Relaxed point defects in GeSb4Te7 (P-3m1)

Each is one defect in a periodic cell, named by the atoms that it adds and removes. Nearby atoms may have rearranged, and its site needn't be the most stable one. Unless it was free, the lattice is the bulk crystal's, which may come from another functional.

Bi in place of one Ge atom (BiGe15Sb64Te112, charge +1), relaxed in r2SCAN+rVV10:
192
Lattice="17.0814 0 0 8.5407 14.7929 0 0 0 24.0549" pbc="T T T"
Ge 8.534 0.002 -0.001
Bi 17.074 0.002 -0.002
Ge 6.403 3.705 0.002
Ge 10.665 3.704 0.003
Ge 14.919 3.738 -0.001
Ge 19.234 3.738 -0.002
Ge 8.533 7.393 0.003
Ge 12.805 7.397 -0.001
Ge 21.344 7.398 -0.002
Te 6.404 1.237 1.683
Te 10.658 1.236 1.682
Te 2.219 1.282 1.727
Te 14.85 1.279 1.724
Te 4.267 4.936 1.682
Te 8.53 4.929 1.683
Te 12.795 4.932 1.681
Te 17.071 4.932 1.673
Te 6.393 8.618 1.68
Te 10.665 8.619 1.68
Te 14.936 8.625 1.673
Te 19.204 8.626 1.673
Te 8.531 12.222 1.729
Te 12.805 12.32 1.673
Te 17.071 12.325 1.673
Te 21.335 12.323 1.672
Sb 4.312 2.496 3.745
Sb 8.533 2.467 3.693
Sb 12.76 2.494 3.741
Sb 17.075 2.479 3.707
Sb 6.396 6.169 3.691
Sb 10.671 6.169 3.69
Sb 14.94 6.175 3.684
Sb 19.207 6.175 3.682
Sb 8.532 9.812 3.742
Sb 12.81 9.862 3.683
Sb 17.072 9.867 3.682
Sb 21.335 9.863 3.681
Sb 10.678 13.556 3.706
Sb 14.941 13.559 3.684
Sb 19.201 13.559 3.683
Sb 23.466 13.557 3.706
Te 6.424 3.712 5.428
Te 10.634 3.71 5.427
Te 14.93 3.7 5.402
Te 19.205 3.701 5.402
Te 8.528 7.359 5.426
Te 12.796 7.39 5.389
Te 17.067 7.392 5.383
Te 21.336 7.392 5.386
Te 10.666 11.085 5.4
Te 14.931 11.087 5.385
Te 19.199 11.088 5.383
Te 23.463 11.085 5.399
Te 12.802 14.784 5.401
Te 17.068 14.787 5.387
Te 21.327 14.784 5.402
Te 25.606 14.785 5.399
Te 2.137 1.24 8.339
Te 6.408 1.242 8.343
Te 10.674 1.241 8.342
Te 14.948 1.239 8.34
Te 4.271 4.941 8.342
Te 8.545 4.94 8.345
Te 12.812 4.941 8.344
Te 17.082 4.94 8.342
Te 6.405 8.636 8.342
Te 10.678 8.636 8.343
Te 14.948 8.637 8.338
Te 19.217 8.637 8.339
Te 8.541 12.336 8.34
Te 12.814 12.334 8.341
Te 17.083 12.334 8.338
Te 21.353 12.335 8.341
Sb 4.268 2.468 10.046
Sb 12.811 2.467 10.046
Sb 17.081 2.467 10.045
Sb 6.404 6.167 10.05
Sb 14.948 6.168 10.046
Sb 19.214 6.167 10.045
Sb 8.54 9.866 10.046
Sb 12.814 9.865 10.045
Sb 17.081 9.863 10.042
Sb 21.349 9.865 10.045
Sb 10.676 13.562 10.045
Sb 14.946 13.56 10.043
Sb 19.216 13.56 10.043
Sb 23.486 13.562 10.046
Sb 8.54 2.466 10.051
Sb 10.678 6.167 10.051
Te -0.001 -0.001 12.027
Te 4.272 0.001 12.026
Te 8.54 -0.001 12.027
Te 12.808 -0.001 12.027
Te 2.136 3.699 12.026
Te 6.404 3.7 12.029
Te 10.674 3.698 12.029
Te 14.945 3.698 12.027
Te 4.27 7.395 12.026
Te 8.54 7.395 12.028
Te 12.809 7.397 12.027
Te 17.081 7.396 12.026
Te 6.404 11.093 12.027
Te 10.676 11.093 12.026
Te 14.946 11.094 12.024
Te 19.216 11.094 12.025
Sb 2.136 1.23 14.008
Sb 6.406 1.233 14.011
Sb 10.675 1.233 14.011
Sb 14.946 1.23 14.009
Sb 4.273 4.927 14.01
Sb 8.54 4.929 14.012
Sb 12.808 4.928 14.009
Sb 17.082 4.926 14.008
Sb 6.408 8.625 14.009
Sb 10.673 8.625 14.009
Sb 14.944 8.625 14.003
Sb 19.219 8.625 14.004
Sb 8.541 12.325 14.009
Sb 12.81 12.326 14.007
Sb 17.081 12.326 14.004
Sb 21.354 12.325 14.008
Te 4.269 2.458 15.714
Te 8.538 2.46 15.716
Te 12.808 2.46 15.713
Te 17.08 2.457 15.713
Te 6.405 6.155 15.715
Te 10.672 6.156 15.716
Te 14.943 6.156 15.711
Te 19.216 6.157 15.712
Te 8.539 9.853 15.712
Te 12.809 9.852 15.71
Te 17.077 9.852 15.708
Te 21.35 9.853 15.711
Te 10.673 13.553 15.714
Te 14.946 13.552 15.712
Te 19.213 13.552 15.712
Te 23.485 13.553 15.715
Te 17.084 7.436 18.626
Te 14.98 11.085 18.624
Te 19.19 11.084 18.624
Te 0.006 0.01 18.654
Te 4.286 0.012 18.651
Te 8.544 0.007 18.665
Te 12.808 0.011 18.653
Te 2.149 3.711 18.653
Te 6.414 3.709 18.67
Te 10.677 3.71 18.67
Te 14.946 3.71 18.654
Te 4.274 7.404 18.665
Te 8.544 7.404 18.669
Te 12.814 7.407 18.665
Te 6.41 11.094 18.654
Te 10.681 11.093 18.651
Sb 2.144 1.239 20.345
Sb 14.931 1.24 20.345
Sb 17.079 4.984 20.309
Sb 8.536 12.318 20.346
Sb 12.852 12.302 20.31
Sb 21.299 12.3 20.307
Sb 6.411 1.24 20.371
Sb 10.665 1.24 20.369
Sb 4.277 4.936 20.369
Sb 8.537 4.935 20.371
Sb 12.797 4.937 20.368
Sb 6.402 8.62 20.369
Sb 10.667 8.622 20.371
Sb 14.94 8.627 20.36
Sb 19.213 8.627 20.359
Sb 17.078 12.328 20.359
Te 17.08 2.573 22.323
Te 10.762 13.516 22.327
Te 23.391 13.512 22.326
Te 4.275 2.472 22.379
Te 8.54 2.471 22.381
Te 12.806 2.476 22.379
Te 6.406 6.169 22.38
Te 10.677 6.17 22.38
Te 14.946 6.176 22.37
Te 19.216 6.178 22.368
Te 8.541 9.863 22.379
Te 12.819 9.862 22.37
Te 17.081 9.863 22.369
Te 21.341 9.863 22.369
Te 14.955 13.559 22.369
Te 19.205 13.559 22.369
Ge 17.075 7.402 24.05
Ge 4.312 0.001 24.052
Ge 12.757 0.003 24.052
Ge 10.693 11.057 24.052
Ge 14.946 11.091 24.05
Ge 19.203 11.092 24.05
Ge 23.455 11.058 24.05

Bi in place of one Ge atom (BiGe6Sb28Te49, charge +1), relaxed in HSE06:
84
Lattice="-8.5407 -7.3964 0 2.1352 -11.0947 0 -2.1352 -3.6982 24.0549" pbc="T T T"
Ge -4.261 -14.751 0.001
Ge -0.034 -7.354 0.003
Te -6.428 -13.56 1.671
Te -2.151 -13.562 1.672
Te -4.288 -9.852 1.672
Te -0.097 -9.818 1.716
Te -2.15 -6.157 1.681
Te -6.341 -6.121 1.718
Te -0.008 -2.55 1.721
Sb -4.295 -12.329 3.645
Sb -6.423 -16.034 3.67
Sb -0.023 -12.322 3.672
Sb -6.433 -8.639 3.676
Sb -2.215 -8.621 3.721
Sb -0.011 -4.982 3.718
Sb -4.258 -4.882 3.723
Te -6.452 -18.483 5.334
Te -4.312 -14.774 5.333
Te -6.44 -11.09 5.336
Te -2.192 -11.09 5.332
Te -4.344 -7.369 5.364
Te -0.043 -7.422 5.357
Te -2.15 -3.667 5.362
Te -4.249 -17.263 8.415
Te -6.383 -13.565 8.413
Te -2.112 -13.567 8.412
Te -8.515 -9.867 8.413
Te -4.247 -9.869 8.412
Te 0.022 -9.872 8.413
Te -2.111 -6.17 8.409
Sb -6.407 -16.015 10.084
Sb -8.542 -12.32 10.085
Sb -4.269 -12.318 10.087
Sb 0.001 -12.323 10.089
Sb -6.403 -8.62 10.088
Sb -2.135 -8.622 10.085
Sb -4.269 -4.921 10.085
Te -6.407 -18.491 12.027
Te -4.272 -14.793 12.025
Te -6.405 -11.095 12.026
Te -2.135 -11.095 12.028
Te -4.27 -7.398 12.03
Te 0 -7.397 12.027
Te -2.135 -3.7 12.027
Sb -4.272 -17.269 13.969
Sb -6.405 -13.567 13.969
Sb -2.139 -13.569 13.966
Sb -8.541 -9.866 13.965
Sb -4.272 -9.871 13.968
Sb 0.002 -9.87 13.968
Sb -2.132 -6.174 13.97
Te -6.431 -16.02 15.645
Te -8.562 -12.32 15.642
Te -4.294 -12.321 15.644
Te -0.027 -12.324 15.641
Te -6.429 -8.624 15.643
Te -2.157 -8.625 15.64
Te -4.292 -4.929 15.639
Te -6.404 -18.526 18.687
Te -8.508 -14.765 18.691
Te -4.21 -14.821 18.684
Te -6.362 -11.102 18.718
Te -2.112 -11.1 18.712
Te -4.237 -7.419 18.716
Te -2.098 -3.708 18.716
Sb -4.297 -17.306 20.32
Sb -8.546 -17.204 20.332
Sb -6.338 -13.565 20.328
Sb -2.123 -13.549 20.367
Sb -8.532 -9.868 20.374
Sb -4.259 -9.857 20.406
Sb -2.131 -6.156 20.378
Te -8.545 -19.643 22.326
Te -2.211 -16.07 22.33
Te -8.454 -12.376 22.33
Te -6.402 -16.035 22.366
Te -4.263 -12.338 22.378
Te -6.402 -8.629 22.375
Te -2.124 -8.63 22.376
Ge -8.517 -14.833 24.048
Ge -6.362 -11.092 24.049
Ge -4.303 -7.432 24.046
Ge -4.328 -14.791 24.05
Bi -0.006 -14.794 24.052

Bi in place of one Ge atom (BiGe6Sb28Te49, atomic moments summing to 0.5 μB), relaxed in HSE06:
84
Lattice="-8.5407 -7.3964 0 2.1352 -11.0947 0 -2.1352 -3.6982 24.0549" pbc="T T T"
Ge -4.258 -14.746 0.001
Ge -0.035 -7.355 0.002
Te -6.429 -13.56 1.668
Te -2.151 -13.56 1.669
Te -4.288 -9.853 1.668
Te -0.098 -9.816 1.714
Te -2.151 -6.159 1.679
Te -6.339 -6.113 1.714
Te -0.014 -2.559 1.72
Sb -4.296 -12.326 3.638
Sb -6.426 -16.031 3.665
Sb -0.021 -12.323 3.667
Sb -6.435 -8.637 3.668
Sb -2.214 -8.622 3.721
Sb -0.011 -4.977 3.715
Sb -4.261 -4.885 3.72
Te -6.453 -18.489 5.32
Te -4.314 -14.773 5.321
Te -6.439 -11.092 5.325
Te -2.191 -11.1 5.322
Te -4.347 -7.376 5.353
Te -0.046 -7.433 5.353
Te -2.148 -3.669 5.353
Te -4.251 -17.26 8.418
Te -6.387 -13.562 8.416
Te -2.115 -13.563 8.415
Te -8.519 -9.863 8.417
Te -4.25 -9.866 8.417
Te 0.02 -9.868 8.415
Te -2.114 -6.167 8.414
Sb -6.411 -16.014 10.085
Sb -8.547 -12.317 10.084
Sb -4.273 -12.316 10.087
Sb -0.005 -12.321 10.089
Sb -6.407 -8.619 10.089
Sb -2.138 -8.621 10.086
Sb -4.275 -4.919 10.086
Te -6.406 -18.491 12.028
Te -4.272 -14.793 12.026
Te -6.406 -11.096 12.026
Te -2.135 -11.095 12.028
Te -4.269 -7.398 12.029
Te 0 -7.398 12.027
Te -2.135 -3.7 12.027
Sb -4.266 -17.271 13.968
Sb -6.403 -13.569 13.968
Sb -2.133 -13.571 13.965
Sb -8.535 -9.87 13.965
Sb -4.267 -9.874 13.967
Sb 0.005 -9.873 13.97
Sb -2.128 -6.176 13.97
Te -6.427 -16.025 15.64
Te -8.561 -12.322 15.64
Te -4.291 -12.325 15.638
Te -0.022 -12.328 15.636
Te -6.427 -8.629 15.639
Te -2.154 -8.628 15.637
Te -4.291 -4.931 15.637
Te -6.406 -18.523 18.695
Te -8.507 -14.755 18.695
Te -4.206 -14.815 18.695
Te -6.36 -11.091 18.729
Te -2.114 -11.099 18.725
Te -4.237 -7.416 18.729
Te -2.099 -3.702 18.727
Sb -4.293 -17.304 20.326
Sb -8.545 -17.21 20.333
Sb -6.339 -13.566 20.328
Sb -2.12 -13.552 20.377
Sb -8.533 -9.867 20.381
Sb -4.259 -9.858 20.413
Sb -2.128 -6.158 20.384
Te -8.54 -19.631 22.327
Te -2.214 -16.078 22.332
Te -8.453 -12.377 22.333
Te -6.402 -16.032 22.368
Te -4.263 -12.337 22.38
Te -6.402 -8.629 22.379
Te -2.124 -8.63 22.38
Ge -8.517 -14.834 24.048
Ge -4.327 -14.793 24.05
Ge -6.362 -11.091 24.05
Ge -4.301 -7.438 24.046
Bi -0.007 -14.793 24.051

Rh in place of one Ge atom (Ge6RhSb28Te49, charge +1), loosely relaxed in r2SCAN+rVV10:
84
Lattice="-8.5407 -7.3964 0 2.1352 -11.0947 0 -2.1352 -3.6982 24.0549" pbc="T T T"
Ge -6.412 -11.104 0.002
Ge -2.153 -3.677 0.002
Te 0.134 -9.951 1.536
Te -6.571 -6.261 1.509
Te -0.003 -2.272 1.521
Te -6.421 -13.552 1.656
Te -2.154 -13.567 1.659
Te -4.274 -9.861 1.671
Te -2.141 -6.17 1.653
Sb -6.389 -16.052 3.62
Sb -0.012 -12.308 3.627
Sb -6.427 -8.645 3.636
Sb -2.171 -8.622 3.647
Sb 0.011 -4.977 3.647
Sb -4.282 -12.327 3.654
Sb -4.256 -4.913 3.669
Te -6.447 -18.478 5.346
Te -4.296 -14.807 5.337
Te -6.464 -11.086 5.35
Te -2.158 -11.072 5.341
Te -4.269 -7.406 5.338
Te -0.012 -7.364 5.316
Te -2.2 -3.71 5.329
Te -6.377 -13.563 8.339
Te -2.117 -13.565 8.343
Te -8.532 -9.868 8.33
Te -4.245 -9.867 8.337
Te 0.023 -9.856 8.331
Te -6.378 -6.171 8.34
Te -2.106 -6.17 8.34
Sb -8.537 -12.318 10.05
Sb -0.001 -12.321 10.047
Sb -6.405 -16.012 10.052
Sb -4.269 -12.311 10.061
Sb -6.405 -8.617 10.05
Sb -2.13 -8.621 10.05
Sb -4.264 -4.916 10.063
Te -6.407 -18.497 12.027
Te -4.264 -14.792 12.028
Te -6.405 -11.098 12.024
Te -2.135 -11.093 12.029
Te -4.277 -7.398 12.024
Te 0 -7.397 12.027
Te -2.133 -3.693 12.027
Sb -4.276 -17.274 13.989
Sb -6.41 -13.569 14.003
Sb -2.135 -13.572 14.003
Sb -8.539 -9.869 14.006
Sb -4.271 -9.878 13.992
Sb -0.004 -9.871 14.002
Sb -2.136 -6.177 14.001
Te -6.435 -16.022 15.713
Te -2.163 -16.019 15.713
Te -8.565 -12.336 15.723
Te -4.295 -12.322 15.717
Te -0.009 -12.322 15.723
Te -6.425 -8.626 15.712
Te -2.164 -8.628 15.715
Te -6.353 -18.479 18.724
Te -8.54 -14.828 18.738
Te -4.283 -14.79 18.709
Te -6.398 -11.118 18.715
Te -2.089 -11.104 18.707
Te -4.256 -7.383 18.72
Te -2.106 -3.712 18.703
Sb -4.298 -17.277 20.379
Sb -8.564 -17.212 20.405
Sb -6.382 -13.567 20.399
Sb -2.128 -13.545 20.41
Sb -8.543 -9.88 20.42
Sb -4.276 -9.859 20.396
Sb -2.162 -6.136 20.427
Te -6.407 -16.021 22.393
Te -4.277 -12.33 22.375
Te -6.399 -8.623 22.387
Te -2.131 -8.64 22.389
Te -8.547 -19.919 22.521
Te -1.982 -15.932 22.533
Te -8.689 -12.239 22.515
Ge -6.409 -18.507 24.044
Ge -6.406 -11.09 24.048
Ge -2.14 -11.087 24.044
Ge -4.282 -14.792 24.051
Rh -0.009 -14.793 24.051

Rh in place of one Ge atom (Ge6RhSb28Te49, charge +1), relaxed in HSE06:
84
Lattice="-8.5407 -7.3964 0 2.1352 -11.0947 0 -2.1352 -3.6982 24.0549" pbc="T T T"
Ge -2.154 -3.671 0.01
Te 0.159 -9.972 1.506
Te -6.595 -6.273 1.485
Te 0.001 -2.242 1.5
Te -2.144 -6.172 1.641
Te -2.16 -13.566 1.651
Te -6.422 -13.548 1.653
Te -4.279 -9.864 1.663
Sb -6.388 -16.059 3.582
Sb -4.283 -12.323 3.625
Sb -0.012 -12.295 3.588
Sb -6.441 -8.645 3.593
Sb -2.187 -8.615 3.62
Sb 0.007 -4.983 3.617
Sb -4.256 -4.903 3.644
Te -0.014 -7.362 5.242
Te -6.451 -18.479 5.276
Te -4.298 -14.811 5.267
Te -6.472 -11.084 5.274
Te -2.159 -11.072 5.263
Te -4.273 -7.4 5.262
Te -2.207 -3.71 5.258
Te -4.246 -17.265 8.408
Te -6.376 -13.565 8.411
Te -2.116 -13.566 8.406
Te -8.523 -9.869 8.401
Te -4.244 -9.869 8.405
Te 0.025 -9.861 8.406
Te -2.105 -6.17 8.413
Sb -6.407 -16.013 10.081
Sb -8.539 -12.32 10.079
Sb -4.268 -12.311 10.09
Sb -0.003 -12.327 10.077
Sb -6.401 -8.616 10.082
Sb -2.133 -8.621 10.079
Sb -4.267 -4.914 10.09
Te -6.406 -18.498 12.029
Te -4.265 -14.794 12.028
Te -6.405 -11.1 12.024
Te -2.136 -11.092 12.028
Te -4.276 -7.397 12.024
Te 0 -7.398 12.026
Te -2.135 -3.693 12.024
Sb -4.274 -17.275 13.963
Sb -6.408 -13.57 13.973
Sb -2.139 -13.574 13.971
Sb -8.537 -9.863 13.976
Sb -4.273 -9.878 13.962
Sb -0.001 -9.871 13.973
Sb -2.133 -6.176 13.972
Te -6.437 -16.021 15.641
Te -8.566 -12.33 15.647
Te -4.298 -12.322 15.648
Te -6.424 -8.624 15.647
Te -2.165 -8.626 15.641
Te -4.295 -4.926 15.645
Te -0.018 -12.322 15.652
Te -6.348 -18.481 18.794
Te -8.539 -14.827 18.808
Te -4.277 -14.79 18.788
Te -6.391 -11.119 18.787
Te -2.082 -11.105 18.777
Te -4.252 -7.38 18.785
Te -2.101 -3.713 18.774
Sb -4.298 -17.285 20.404
Sb -8.566 -17.205 20.434
Sb -6.368 -13.573 20.427
Sb -4.272 -9.863 20.427
Sb -2.112 -13.542 20.454
Sb -8.541 -9.892 20.459
Sb -2.164 -6.129 20.466
Te -6.407 -16.02 22.406
Te -4.274 -12.329 22.384
Te -6.393 -8.624 22.397
Te -2.132 -8.643 22.393
Te -8.55 -19.949 22.548
Te -8.711 -12.218 22.543
Te -1.957 -15.92 22.564
Ge -6.407 -18.513 24.041
Ge -8.552 -14.803 24.05
Ge -4.277 -14.794 24.05
Rh -0.007 -14.794 24.052
Ge -6.411 -11.091 24.051
Ge -2.138 -11.084 24.051

Rh in place of one Ge atom (Ge6RhSb28Te49, atomic moments summing to 0.8 μB), relaxed in HSE06:
84
Lattice="-8.5407 -7.3964 0 2.1352 -11.0947 0 -2.1352 -3.6982 24.0549" pbc="T T T"
Ge -6.414 -11.099 0.018
Ge -2.155 -3.658 0.016
Te 0.14 -9.96 1.513
Te -6.597 -6.264 1.472
Te -2.168 -13.558 1.643
Te -2.147 -6.159 1.636
Te -0.001 -2.361 1.585
Te -6.423 -13.541 1.653
Te -4.286 -9.868 1.65
Sb -0.01 -4.885 3.514
Sb -6.425 -16.052 3.593
Sb -4.296 -12.315 3.611
Sb -0.021 -12.292 3.579
Sb -6.428 -8.645 3.579
Sb -2.133 -8.603 3.616
Sb -4.275 -4.912 3.634
Te -6.476 -11.071 5.248
Te -2.158 -11.073 5.249
Te -0.015 -7.391 5.223
Te -2.221 -3.703 5.239
Te -6.449 -18.487 5.26
Te -4.311 -14.804 5.255
Te -4.268 -7.4 5.254
Te -4.245 -17.264 8.406
Te -6.379 -13.562 8.407
Te -2.116 -13.562 8.407
Te -8.526 -9.865 8.403
Te -4.246 -9.866 8.401
Te 0.026 -9.863 8.406
Te -2.105 -6.169 8.409
Sb -6.408 -16.015 10.074
Sb -8.54 -12.318 10.074
Sb -4.27 -12.313 10.082
Sb -0.003 -12.319 10.072
Sb -6.401 -8.617 10.077
Sb -2.133 -8.621 10.07
Sb -4.268 -4.915 10.08
Te -6.404 -18.491 12.026
Te -4.266 -14.791 12.026
Te -6.404 -11.094 12.022
Te -2.136 -11.091 12.028
Te -4.275 -7.395 12.024
Te 0 -7.394 12.024
Te -2.138 -3.694 12.024
Sb -4.273 -17.274 13.97
Sb -6.408 -13.567 13.979
Sb -2.14 -13.57 13.974
Sb -8.538 -9.869 13.977
Sb -4.27 -9.875 13.968
Sb -0.002 -9.87 13.976
Sb -2.133 -6.173 13.976
Te -6.438 -16.017 15.64
Te -8.566 -12.323 15.643
Te -4.296 -12.318 15.648
Te -0.015 -12.319 15.647
Te -6.425 -8.624 15.641
Te -2.162 -8.623 15.643
Te -4.295 -4.922 15.643
Te -6.338 -18.473 18.795
Te -8.543 -14.788 18.81
Te -4.286 -14.774 18.782
Te -6.4 -11.104 18.782
Te -2.086 -11.106 18.786
Te -4.247 -7.374 18.783
Te -2.11 -3.691 18.775
Sb -4.29 -17.267 20.413
Sb -6.432 -13.576 20.418
Sb -4.274 -9.864 20.431
Sb -2.14 -6.127 20.443
Sb -8.559 -17.297 20.524
Sb -2.138 -13.533 20.458
Sb -8.545 -9.886 20.456
Te -6.413 -16.02 22.403
Te -4.273 -12.311 22.387
Te -6.396 -8.619 22.396
Te -2.14 -8.636 22.385
Te -8.556 -19.815 22.451
Te -8.698 -12.22 22.526
Te -1.964 -15.915 22.563
Ge -6.422 -18.518 24.024
Rh -0.01 -14.788 24.045
Ge -6.452 -11.085 24.044
Ge -2.161 -11.083 24.018
Ge -4.252 -14.797 24.052

Mo in place of one Ge atom (Ge6MoSb28Te49, charge +2, atomic moments summing to 1.8 μB), relaxed in r2SCAN+rVV10:
84
Lattice="-8.5407 -7.3964 0 2.1352 -11.0947 0 -2.1352 -3.6982 24.0549" pbc="T T T"
Te 0.087 -9.917 1.581
Te -6.501 -6.212 1.56
Te -2.135 -6.164 1.643
Te -0.011 -2.346 1.568
Te -6.415 -13.557 1.659
Te -2.152 -13.566 1.656
Te -4.271 -9.86 1.656
Sb -6.392 -16.057 3.648
Sb -6.43 -8.646 3.644
Sb -4.273 -12.335 3.656
Sb 0.002 -12.312 3.652
Sb -2.182 -8.635 3.68
Sb 0.021 -4.984 3.688
Sb -4.243 -4.898 3.689
Te -6.432 -18.495 5.367
Te -4.298 -14.79 5.356
Te -6.439 -11.079 5.364
Te -2.158 -11.094 5.357
Te -4.299 -7.408 5.36
Te -0.011 -7.389 5.358
Te -2.176 -3.692 5.36
Te -4.25 -17.257 8.34
Te -6.384 -13.553 8.34
Te -2.115 -13.562 8.346
Te -8.525 -9.866 8.343
Te -4.246 -9.863 8.343
Te 0.018 -9.862 8.339
Te -2.112 -6.167 8.344
Sb -6.408 -16.012 10.039
Sb -8.536 -12.318 10.041
Sb -4.267 -12.314 10.048
Sb 0.001 -12.322 10.046
Sb -6.401 -8.615 10.044
Sb -2.131 -8.618 10.042
Sb -4.268 -4.916 10.053
Te -6.405 -18.488 12.025
Te -4.267 -14.792 12.021
Te -6.405 -11.097 12.022
Te -2.135 -11.092 12.025
Te -4.273 -7.397 12.026
Te 0 -7.396 12.023
Te -2.136 -3.7 12.022
Sb -4.273 -17.273 13.995
Sb -6.409 -13.572 14.004
Sb -2.138 -13.573 14.002
Sb -8.542 -9.867 13.998
Sb -4.273 -9.875 13.998
Sb -0.003 -9.872 14.007
Sb -2.132 -6.176 14.008
Te -6.428 -16.023 15.706
Te -8.558 -12.327 15.708
Te -4.295 -12.326 15.703
Te -0.015 -12.323 15.706
Te -6.426 -8.627 15.703
Te -2.158 -8.636 15.708
Te -4.29 -4.93 15.708
Te -6.366 -18.497 18.666
Te -8.532 -14.8 18.671
Te -4.241 -14.781 18.666
Te -6.385 -11.099 18.672
Te -2.098 -11.114 18.665
Te -4.243 -7.402 18.671
Te -2.108 -3.695 18.665
Sb -4.295 -17.291 20.339
Sb -8.558 -17.207 20.339
Sb -6.357 -13.556 20.348
Sb -2.11 -13.546 20.384
Sb -8.54 -9.879 20.379
Sb -4.264 -9.858 20.372
Sb -2.15 -6.135 20.383
Te -6.406 -16.025 22.386
Te -8.629 -12.272 22.448
Te -4.273 -12.33 22.369
Te -6.385 -8.622 22.37
Te -2.129 -8.636 22.368
Te -8.532 -19.845 22.462
Te -2.039 -15.975 22.469
Ge -6.378 -18.479 24.047
Ge -8.547 -14.814 24.04
Ge -4.285 -14.789 24.033
Ge -2.127 -11.075 24.046
Ge -4.29 -7.409 24.032
Mo -2.134 -3.698 24.044
Ge -6.389 -11.1 24.051

Mo in place of one Ge atom (Ge6MoSb28Te49, charge +1, atomic moments summing to 0.8 μB), relaxed in r2SCAN+rVV10:
84
Lattice="-8.5407 -7.3964 0 2.1352 -11.0947 0 -2.1352 -3.6982 24.0549" pbc="T T T"
Te -2.158 -13.562 1.649
Te 0.092 -9.927 1.561
Te -6.517 -6.219 1.554
Te -2.133 -6.164 1.638
Te -0.011 -2.335 1.566
Te -6.418 -13.544 1.652
Te -4.271 -9.859 1.655
Sb -6.401 -16.052 3.632
Sb -0.008 -12.308 3.645
Sb -6.429 -8.643 3.647
Sb -4.287 -12.329 3.651
Sb -2.17 -8.638 3.665
Sb 0.006 -4.976 3.664
Sb -4.26 -4.904 3.664
Te -4.308 -14.795 5.339
Te -2.159 -11.09 5.35
Te -4.288 -7.403 5.339
Te -0.012 -7.372 5.343
Te -2.19 -3.689 5.343
Te -6.441 -18.483 5.354
Te -6.448 -11.076 5.352
Te -6.369 -13.564 8.344
Te -2.109 -13.568 8.344
Te -8.516 -9.867 8.333
Te -4.235 -9.869 8.339
Te 0.029 -9.863 8.337
Te -6.374 -6.17 8.339
Te -2.099 -6.172 8.342
Sb -6.398 -16.017 10.041
Sb -8.528 -12.319 10.038
Sb -4.259 -12.316 10.05
Sb 0.008 -12.324 10.04
Sb -6.392 -8.617 10.039
Sb -2.124 -8.621 10.041
Sb -4.257 -4.921 10.049
Te -6.394 -18.496 12.019
Te -8.53 -14.794 12.018
Te -4.256 -14.795 12.018
Te -6.396 -11.097 12.014
Te -2.125 -11.092 12.02
Te -4.264 -7.399 12.019
Te -2.124 -3.697 12.019
Sb -4.263 -17.275 13.991
Sb -6.398 -13.571 13.993
Sb -2.128 -13.575 13.994
Sb -8.527 -9.872 13.996
Sb -4.261 -9.878 13.99
Sb 0.009 -9.875 13.998
Sb -2.123 -6.178 13.995
Te -6.423 -16.019 15.692
Te -8.551 -12.331 15.699
Te -4.286 -12.325 15.694
Te -0.004 -12.325 15.7
Te -6.411 -8.625 15.694
Te -2.151 -8.629 15.692
Te -4.283 -4.925 15.696
Te -6.363 -18.499 18.689
Te -8.538 -14.815 18.685
Te -4.264 -14.783 18.69
Te -6.395 -11.098 18.681
Te -2.107 -11.11 18.68
Te -4.243 -7.389 18.693
Te -2.112 -3.7 18.673
Sb -4.302 -17.28 20.372
Sb -8.572 -17.214 20.367
Sb -6.393 -13.556 20.361
Sb -2.134 -13.544 20.386
Sb -8.555 -9.876 20.385
Sb -4.279 -9.858 20.381
Sb -2.163 -6.129 20.398
Te -6.418 -16.019 22.395
Te -4.278 -12.325 22.376
Te -6.397 -8.621 22.382
Te -2.133 -8.638 22.379
Te -8.541 -19.85 22.466
Te -2.032 -15.966 22.475
Te -8.641 -12.256 22.472
Ge -8.569 -14.804 24.047
Ge -4.302 -14.783 24.039
Mo -0.007 -14.791 24.044
Ge -6.398 -11.099 24.046
Ge -2.141 -11.081 24.034
Ge -4.305 -7.391 24.043
Ge -6.399 -18.493 24.051
